Relaxed structures from a DFT study of O3 adsorbed on bare β-Si3N4(0001)

They can include metastable forms and reference structures, such as a clean host or a free molecule. Learned potentials proposed many of the starting structures, and made any amorphous part.

A slab (H18N60O3Si45), relaxed in r2SCAN+rVV10 with the first 60 atoms held:
126
Lattice="13.1581 0 0 -6.5791 11.3953 0 0 0 24" pbc="T T F"
H 10.907 0.976 5
H 6.859 1.361 5
H 1.971 1.461 5
H 4.328 4.775 5
H 0.28 5.159 5
H 8.55 5.26 5
H -2.251 8.573 5
H 6.859 8.957 5
H 1.971 9.058 5
H 4.546 1.866 5.36
H -0.657 2.727 5.36
H 9.268 3.005 5.359
H -2.033 5.664 5.36
H 5.922 6.525 5.36
H 2.689 6.803 5.359
H 4.546 9.463 5.36
H -0.657 10.323 5.36
H -3.89 10.602 5.359
N 8.772 0 6.197
Si 10.487 0.212 6.197
Si 7.731 1.379 6.197
Si 1.52 2.207 6.197
N -0.203 2.392 6.197
N 4.609 2.426 6.197
N 8.752 2.779 6.197
N 2.193 3.798 6.197
Si 3.908 4.011 6.197
Si 1.152 5.177 6.197
Si 8.099 6.006 6.197
N -1.97 6.225 6.197
N 6.376 6.191 6.197
N 2.173 6.577 6.197
N -4.386 7.597 6.197
Si -2.672 7.809 6.197
Si 7.731 8.975 6.197
Si 1.52 9.804 6.197
N -0.203 9.989 6.197
N 4.609 10.023 6.197
N -4.406 10.375 6.197
N 4.386 0 7.649
N 10.985 1.02 7.649
N 1.97 1.372 7.649
N 6.782 1.406 7.649
Si 5.059 1.591 7.649
Si -1.152 2.42 7.649
Si 9.251 3.586 7.649
N -2.193 3.799 7.649
N 4.406 4.818 7.649
N 0.203 5.205 7.649
N 8.549 5.171 7.649
Si -1.52 5.389 7.649
Si 5.427 6.218 7.649
Si 2.672 7.384 7.649
N 4.386 7.597 7.649
N -2.173 8.617 7.649
N 1.97 8.969 7.649
N 6.782 9.003 7.649
Si 5.059 9.188 7.649
Si -1.152 10.017 7.649
Si -3.908 11.183 7.649
Si 10.475 0.188 9.05
Si 7.752 1.413 9.069
Si 1.49 2.223 9.079
N -0.231 2.379 9.1
N 4.668 2.423 9.111
N 8.733 2.835 9.121
N 2.198 3.81 9.108
Si 3.924 3.987 9.084
Si 1.155 5.195 9.082
Si 8.055 5.995 9.084
N 6.329 6.147 9.129
N -1.922 6.23 9.112
N 2.146 6.622 9.113
N 8.758 7.587 9.128
Si -2.669 7.79 9.075
Si 7.742 8.995 9.103
Si 1.5 9.787 9.082
N -0.219 9.93 9.113
N 4.618 10.008 9.114
N -4.378 10.373 9.098
N 2.18 11.385 9.114
N 10.874 1.072 10.47
N 6.837 1.329 10.542
N 2.022 1.405 10.466
N 0.209 5.067 10.548
N -2.289 8.682 10.538
Si -3.843 11.249 10.514
N 4.433 0.011 10.563
Si 5.108 1.598 10.635
Si -1.15 2.431 10.618
Si 9.255 3.637 10.649
N -2.194 3.813 10.608
N 4.304 4.785 10.587
N 8.59 5.261 10.576
Si -1.51 5.398 10.644
N 4.382 7.58 10.635
N 2.083 9.025 10.58
N 6.818 9.03 10.57
Si 5.095 9.133 10.56
Si -1.152 10.007 10.624
Si 5.398 6.154 10.675
Si 2.659 7.334 10.659
Si 10.474 0.211 11.834
Si 7.945 1.472 11.801
Si 3.793 3.671 11.81
Si 1.385 5.051 11.784
Si 7.923 6.275 11.789
Si -2.768 7.636 11.784
Si 1.362 9.956 11.795
Si 1.331 1.845 11.99
N -0.3 2.117 12.011
N 8.832 2.78 12.049
N -2.005 6.247 12.01
N 6.349 6.194 12.049
N 2.181 6.44 11.996
N -0.217 9.993 12.027
N 4.731 10.118 12.048
N -4.496 10.651 12.01
N 4.721 2.386 12.051
Si 7.688 9.215 12.075
N -4.423 7.758 12.243
N 8.811 0.007 12.255
N 2.125 3.563 12.267
O 5.949 10.473 12.761
O 1.827 0.454 12.865
O 6.562 9.226 13.3

A slab (H18N60O3Si45), relaxed in r2SCAN+rVV10 with the first 60 atoms held:
126
Lattice="13.1581 0 0 -6.5791 11.3953 0 0 0 24" pbc="T T F"
H 10.907 0.976 5
H 6.859 1.361 5
H 1.971 1.461 5
H 4.328 4.775 5
H 0.28 5.159 5
H 8.55 5.26 5
H -2.251 8.573 5
H 6.859 8.957 5
H 1.971 9.058 5
H 4.546 1.866 5.36
H -0.657 2.727 5.36
H 9.268 3.005 5.359
H -2.033 5.664 5.36
H 5.922 6.525 5.36
H 2.689 6.803 5.359
H 4.546 9.463 5.36
H -0.657 10.323 5.36
H -3.89 10.602 5.359
N 8.772 0 6.197
Si 10.487 0.212 6.197
Si 7.731 1.379 6.197
Si 1.52 2.207 6.197
N -0.203 2.392 6.197
N 4.609 2.426 6.197
N 8.752 2.779 6.197
N 2.193 3.798 6.197
Si 3.908 4.011 6.197
Si 1.152 5.177 6.197
Si 8.099 6.006 6.197
N -1.97 6.225 6.197
N 6.376 6.191 6.197
N 2.173 6.577 6.197
N -4.386 7.597 6.197
Si -2.672 7.809 6.197
Si 7.731 8.975 6.197
Si 1.52 9.804 6.197
N -0.203 9.989 6.197
N 4.609 10.023 6.197
N -4.406 10.375 6.197
N 4.386 0 7.649
N 10.985 1.02 7.649
N 1.97 1.372 7.649
N 6.782 1.406 7.649
Si 5.059 1.591 7.649
Si -1.152 2.42 7.649
Si 9.251 3.586 7.649
N -2.193 3.799 7.649
N 4.406 4.818 7.649
N 0.203 5.205 7.649
N 8.549 5.171 7.649
Si -1.52 5.389 7.649
Si 5.427 6.218 7.649
Si 2.672 7.384 7.649
N 4.386 7.597 7.649
N -2.173 8.617 7.649
N 1.97 8.969 7.649
N 6.782 9.003 7.649
Si 5.059 9.188 7.649
Si -1.152 10.017 7.649
Si -3.908 11.183 7.649
N 8.768 0.004 9.103
Si 10.501 0.173 9.085
Si 7.749 1.407 9.073
Si 1.509 2.193 9.122
N -0.221 2.381 9.116
N 4.655 2.416 9.107
N 8.744 2.823 9.114
N 2.203 3.793 9.111
Si 3.927 3.981 9.071
Si 1.17 5.188 9.071
Si 8.064 6.013 9.071
N -1.931 6.21 9.114
N 6.344 6.164 9.112
N 2.146 6.619 9.111
N -4.389 7.603 9.123
Si -2.656 7.783 9.075
Si 7.743 9.015 9.078
Si 1.49 9.811 9.069
N -0.231 9.949 9.107
N 4.641 10.005 9.098
N -4.414 10.417 9.106
N 10.915 1.011 10.526
N 6.82 1.334 10.547
Si -1.224 2.387 10.547
N 4.329 4.834 10.541
N 0.226 5.08 10.545
N 8.6 5.24 10.539
N -2.245 8.618 10.55
N 6.79 8.93 10.546
N 2.037 9.056 10.543
N 4.401 -0.001 10.586
N 1.999 1.421 10.587
Si 5.087 1.58 10.624
Si 9.232 3.612 10.642
N 10.966 3.794 10.633
Si -1.495 5.384 10.638
Si 5.4 6.213 10.631
Si 2.652 7.417 10.632
N 4.371 7.6 10.6
Si 5.045 9.195 10.629
Si -1.161 10 10.634
Si -3.898 11.207 10.631
Si 7.955 1.47 11.81
Si 3.839 3.793 11.794
Si 1.391 5.241 11.772
Si 7.907 6.127 11.806
Si -2.719 7.574 11.804
Si 7.932 9.014 11.798
Si 1.373 10.009 11.785
Si 10.554 0.159 12.019
N -0.194 2.151 12.001
N 4.657 2.427 12.005
N 8.695 2.871 12.035
N -1.929 6.201 12.034
N 6.324 6.179 12.03
N 2.136 6.638 12.018
N -0.215 9.966 12.013
N 4.653 10.057 11.993
N -4.31 10.306 11.982
Si 1.615 2.098 12.181
N 2.183 3.808 12.209
N 8.785 0.035 12.262
N 8.763 7.558 12.268
O -0.621 1.19 12.901
O 11.084 1.303 13.139
O 1.978 1.325 13.463

A slab (H18N60O3Si45), relaxed in r2SCAN+rVV10 with the first 60 atoms held:
126
Lattice="13.1581 0 0 -6.5791 11.3953 0 0 0 24" pbc="T T F"
H 10.907 0.976 5
H 6.859 1.361 5
H 1.971 1.461 5
H 4.328 4.775 5
H 0.28 5.159 5
H 8.55 5.26 5
H -2.251 8.573 5
H 6.859 8.957 5
H 1.971 9.058 5
H 4.546 1.866 5.36
H -0.657 2.727 5.36
H 9.268 3.005 5.359
H -2.033 5.664 5.36
H 5.922 6.525 5.36
H 2.689 6.803 5.359
H 4.546 9.463 5.36
H -0.657 10.323 5.36
H -3.89 10.602 5.359
N 8.772 0 6.197
Si 10.487 0.212 6.197
Si 7.731 1.379 6.197
Si 1.52 2.207 6.197
N -0.203 2.392 6.197
N 4.609 2.426 6.197
N 8.752 2.779 6.197
N 2.193 3.798 6.197
Si 3.908 4.011 6.197
Si 1.152 5.177 6.197
Si 8.099 6.006 6.197
N -1.97 6.225 6.197
N 6.376 6.191 6.197
N 2.173 6.577 6.197
N -4.386 7.597 6.197
Si -2.672 7.809 6.197
Si 7.731 8.975 6.197
Si 1.52 9.804 6.197
N -0.203 9.989 6.197
N 4.609 10.023 6.197
N -4.406 10.375 6.197
N 4.386 0 7.649
N 10.985 1.02 7.649
N 1.97 1.372 7.649
N 6.782 1.406 7.649
Si 5.059 1.591 7.649
Si -1.152 2.42 7.649
Si 9.251 3.586 7.649
N -2.193 3.799 7.649
N 4.406 4.818 7.649
N 0.203 5.205 7.649
N 8.549 5.171 7.649
Si -1.52 5.389 7.649
Si 5.427 6.218 7.649
Si 2.672 7.384 7.649
N 4.386 7.597 7.649
N -2.173 8.617 7.649
N 1.97 8.969 7.649
N 6.782 9.003 7.649
Si 5.059 9.188 7.649
Si -1.152 10.017 7.649
Si -3.908 11.183 7.649
Si 3.876 3.971 9.042
Si 10.509 0.2 9.083
Si 7.741 1.417 9.103
Si 1.478 2.209 9.068
N -0.234 2.37 9.108
N 4.614 2.412 9.09
N 8.75 2.807 9.104
N 2.161 3.798 9.097
Si 1.149 5.204 9.081
N -1.913 6.216 9.121
N 6.374 6.192 9.099
N 2.161 6.613 9.11
N -4.356 7.591 9.141
Si -2.636 7.781 9.085
Si 7.754 8.978 9.078
Si 1.493 9.82 9.064
N -0.236 9.972 9.124
N 4.641 10.01 9.112
N -4.423 10.418 9.119
N 2.197 11.393 9.142
Si 8.107 5.981 9.154
N 4.295 4.848 10.426
N 10.968 1.037 10.543
N 6.777 1.327 10.526
N 2.056 1.468 10.536
Si 5.347 6.189 10.482
N 6.804 8.877 10.544
N 1.956 8.98 10.528
Si 5.078 1.594 10.564
Si -1.153 2.448 10.641
N 10.942 3.803 10.611
N 0.243 5.146 10.572
N 8.487 5.184 10.632
Si 2.668 7.377 10.629
N 4.392 7.599 10.611
N -2.216 8.643 10.574
Si 5.093 9.188 10.627
Si -1.216 10.055 10.578
N 4.359 0.031 10.674
Si 9.203 3.567 10.667
Si -1.513 5.375 10.658
Si -3.959 11.217 10.651
Si 10.486 0.022 11.797
Si 1.417 2.434 11.777
O 4.602 2.55 11.812
Si 1.408 5.247 11.811
Si -2.801 7.575 11.799
Si -5.196 9.027 11.786
Si 1.577 9.95 11.826
Si 4.07 4.076 11.924
Si 7.716 1.436 12.021
N -0.168 2.474 12.009
N 8.694 2.733 12.013
N -1.966 6.226 12.029
N 4.607 9.985 12.02
N -0.108 10.129 12.012
N -4.478 10.443 12.031
N 6.075 5.781 12.128
N 2.204 6.622 12.05
N 8.841 0.014 12.256
N 2.32 3.839 12.267
N 8.719 7.593 12.252
Si 8.239 5.697 12.369
N 5.368 5.024 12.858
O 6.54 1.024 13.136
O -0.489 10.914 13.095

A slab (H18N60O3Si45), relaxed in r2SCAN+rVV10 with the first 60 atoms held:
126
Lattice="13.1581 0 0 -6.5791 11.3953 0 0 0 24" pbc="T T F"
H 10.907 0.976 5
H 6.859 1.361 5
H 1.971 1.461 5
H 4.328 4.775 5
H 0.28 5.159 5
H 8.55 5.26 5
H -2.251 8.573 5
H 6.859 8.957 5
H 1.971 9.058 5
H 4.546 1.866 5.36
H -0.657 2.727 5.36
H 9.268 3.005 5.359
H -2.033 5.664 5.36
H 5.922 6.525 5.36
H 2.689 6.803 5.359
H 4.546 9.463 5.36
H -0.657 10.323 5.36
H -3.89 10.602 5.359
N 8.772 0 6.197
Si 10.487 0.212 6.197
Si 7.731 1.379 6.197
Si 1.52 2.207 6.197
N -0.203 2.392 6.197
N 4.609 2.426 6.197
N 8.752 2.779 6.197
N 2.193 3.798 6.197
Si 3.908 4.011 6.197
Si 1.152 5.177 6.197
Si 8.099 6.006 6.197
N -1.97 6.225 6.197
N 6.376 6.191 6.197
N 2.173 6.577 6.197
N -4.386 7.597 6.197
Si -2.672 7.809 6.197
Si 7.731 8.975 6.197
Si 1.52 9.804 6.197
N -0.203 9.989 6.197
N 4.609 10.023 6.197
N -4.406 10.375 6.197
N 4.386 0 7.649
N 10.985 1.02 7.649
N 1.97 1.372 7.649
N 6.782 1.406 7.649
Si 5.059 1.591 7.649
Si -1.152 2.42 7.649
Si 9.251 3.586 7.649
N -2.193 3.799 7.649
N 4.406 4.818 7.649
N 0.203 5.205 7.649
N 8.549 5.171 7.649
Si -1.52 5.389 7.649
Si 5.427 6.218 7.649
Si 2.672 7.384 7.649
N 4.386 7.597 7.649
N -2.173 8.617 7.649
N 1.97 8.969 7.649
N 6.782 9.003 7.649
Si 5.059 9.188 7.649
Si -1.152 10.017 7.649
Si -3.908 11.183 7.649
Si 10.508 0.172 9.079
Si 7.751 1.38 9.068
Si 1.478 2.22 9.069
N -0.245 2.36 9.119
N 4.664 2.44 9.103
N 8.724 2.813 9.108
N 2.193 3.811 9.13
Si 3.932 4 9.082
Si 1.172 5.22 9.073
Si 8.089 6.011 9.08
N -1.932 6.206 9.1
N 6.364 6.154 9.109
N 2.167 6.624 9.114
N -4.364 7.604 9.138
Si -2.63 7.791 9.11
Si 7.749 8.995 9.076
Si 1.49 9.782 9.119
N -0.225 9.992 9.079
N 4.667 10.005 9.123
N -4.439 10.419 9.103
N 2.202 11.376 9.135
N 4.309 0.06 10.476
N 6.799 1.287 10.535
N 1.973 1.45 10.544
N 0.22 5.137 10.549
Si -1.235 10.11 10.507
N 10.896 0.997 10.565
Si 5.064 1.598 10.619
Si -1.187 2.368 10.647
Si 9.22 3.578 10.64
N 10.944 3.762 10.594
N 4.357 4.827 10.562
N 8.664 5.247 10.555
Si -1.521 5.327 10.566
Si 5.443 6.215 10.644
Si 2.685 7.405 10.647
N 4.404 7.597 10.586
N -2.136 8.623 10.562
N 6.856 8.924 10.57
N 1.912 8.983 10.623
Si -3.957 11.232 10.611
Si 5.117 9.167 10.652
Si 7.942 1.367 11.806
Si 1.305 2.344 11.81
Si 3.861 3.772 11.797
Si 1.371 5.231 11.803
Si 8.021 6.231 11.79
Si -5.123 9.047 11.804
N -0.238 10.47 11.834
Si 3.849 11.322 11.812
N 4.631 2.389 12.031
N 8.719 2.757 12.009
N -1.913 6.18 11.972
N 6.432 6.239 12.005
N 2.271 6.527 12.016
Si 1.301 9.81 12.022
N -4.368 10.442 12.03
N -0.275 2.379 12.057
Si -2.446 7.784 12.051
N 4.665 9.97 12.05
N 2.181 3.767 12.266
N -4.238 7.631 12.283
N 2.197 11.328 12.309
O -0.098 7.931 13.005
O -1.501 8.559 13.224
O 0.918 8.845 13.381
